Relaxed structures: R-3m PtCoO2(0001) on R-3 MnTiO3(0001)

3 cells of PtCoO2(0001) on 1 of MnTiO3(0001), with [10-10] along [1-210]; the film is strained by +4.9% and +4.9% in the plane and −1.7% along its normal. The learned potential PET-MAD placed the film on the substrate, for up to three pairs of terminations. DFT then relaxed up to 6 Å on each side of the interface, with the rest of the substrate held and the rest of the film rigid, and the same atoms of each slab alone.

The interface (6 Co, 8 Mn, 36 O, 6 Pt and 8 Ti atoms), relaxed in r2SCAN+rVV10:
64
Lattice="5.113 0 0 -2.5565 4.428 0 0 0 43.2" pbc="T T F"
Mn 2.553 4.427 7.585
O 1.883 0.045 7.861
O 4.13 1.609 7.861
O 1.65 2.772 7.863
Ti -0.003 2.952 8.661
Ti 2.553 1.476 9.179
O 0.862 1.614 10.031
O -1.589 2.873 10.031
O 0.726 4.368 10.03
Mn 0 0.001 10.963
Mn 0 2.953 11.534
O 1.557 0.114 12.432
O 4.236 1.292 12.432
O 1.876 3.022 12.432
Ti 2.557 1.476 13.265
Ti 0 0 13.813
O 3.433 0.184 14.646
O 0.999 1.363 14.646
O 3.237 2.881 14.646
Mn 0 2.952 15.546
Mn 2.557 1.476 16.247
O -0.68 1.546 17.147
O 1.557 3.066 17.147
O -0.877 4.244 17.147
Ti 0 0 17.979
Ti 0 2.952 18.528
O 0.68 1.405 19.361
O -1.679 3.136 19.361
O 0.999 4.314 19.361
Mn 2.557 1.476 20.203
Mn 0 0 20.923
O 1.851 0.053 21.829
O 4.14 1.574 21.831
O 1.679 2.798 21.834
Ti 0 2.953 22.736
Ti 2.559 1.474 23.087
O 0.935 1.719 24.045
O -1.529 2.755 24.05
O 0.598 4.373 24.05
Mn -2.555 4.425 24.516
Pt 0.969 1.685 26.163
Pt -1.573 2.745 26.164
Pt 0.614 4.422 26.165
O 3.387 0.001 28.119
O 0.867 1.491 28.12
O 3.421 2.929 28.119
Co -0.851 1.475 29.041
Co 1.704 2.948 29.04
Co -0.849 4.425 29.041
O 2.557 1.474 29.95
O 0.002 2.949 29.95
O 2.558 4.425 29.941
Pt 2.558 1.473 31.939
Pt 0.002 2.949 31.939
Pt -2.555 4.425 31.939
O 2.56 1.474 33.912
O 0.003 2.95 33.912
O -2.553 4.426 33.912
Co 0.856 1.472 34.855
Co -1.701 2.948 34.855
Co 0.856 4.424 34.855
O -0.848 1.472 35.676
O 1.708 2.948 35.676
O -0.848 4.424 35.676

The strained slab of R-3m PtCoO2(0001) alone (6 Co, 12 O and 6 Pt atoms), relaxed in r2SCAN+rVV10:
24
Lattice="5.113 0 0 -2.5565 4.428 0 0 0 23.04" pbc="T T F"
Pt 3.018 0.031 6.771
Pt 1.042 1.806 6.77
Pt -1.482 2.629 6.771
O 0.861 1.491 8.75
O 3.417 2.935 8.749
O 0.834 4.427 8.749
Co 4.26 1.474 9.666
Co 1.704 2.952 9.664
Co -0.854 4.426 9.666
O 2.555 1.474 10.585
O -0.001 2.95 10.585
O 2.555 4.426 10.573
Pt 2.556 1.474 12.573
Pt 0 2.95 12.573
Pt 2.556 4.426 12.573
O 2.558 1.474 14.546
O 0.001 2.95 14.546
O -2.555 4.426 14.546
Co 0.854 1.473 15.49
Co -1.703 2.949 15.49
Co 0.853 4.425 15.49
O -0.85 1.473 16.31
O 1.706 2.949 16.31
O -0.851 4.425 16.31
